Relaxed surfaces of TaS2 (R3m)

Miller indices refer to the conventional cell with roughly a = 3.3 Å, c = 18.0 Å. A slab's termination, or an adsorbate's site, needn't be the most stable one. Unless it was free, the lattice is the bulk crystal's, which may come from another functional.

A (0001) slab (6 S and 3 Ta atoms, net moment 1.9 μB), relaxed in r2SCAN+rVV10 with the first 3 atoms held:
9
Lattice="3.3267 0 0 -1.6633 2.881 0 0 0 30.3126" pbc="T T F"
S 0 1.921 13.601
Ta 1.663 0.96 15.154
S 0 1.921 16.712
S 0 0 7.448
Ta 0 1.921 9.003
S 0 0 10.556
S 1.663 0.96 19.756
Ta 0 0 21.307
S 1.663 0.96 22.864
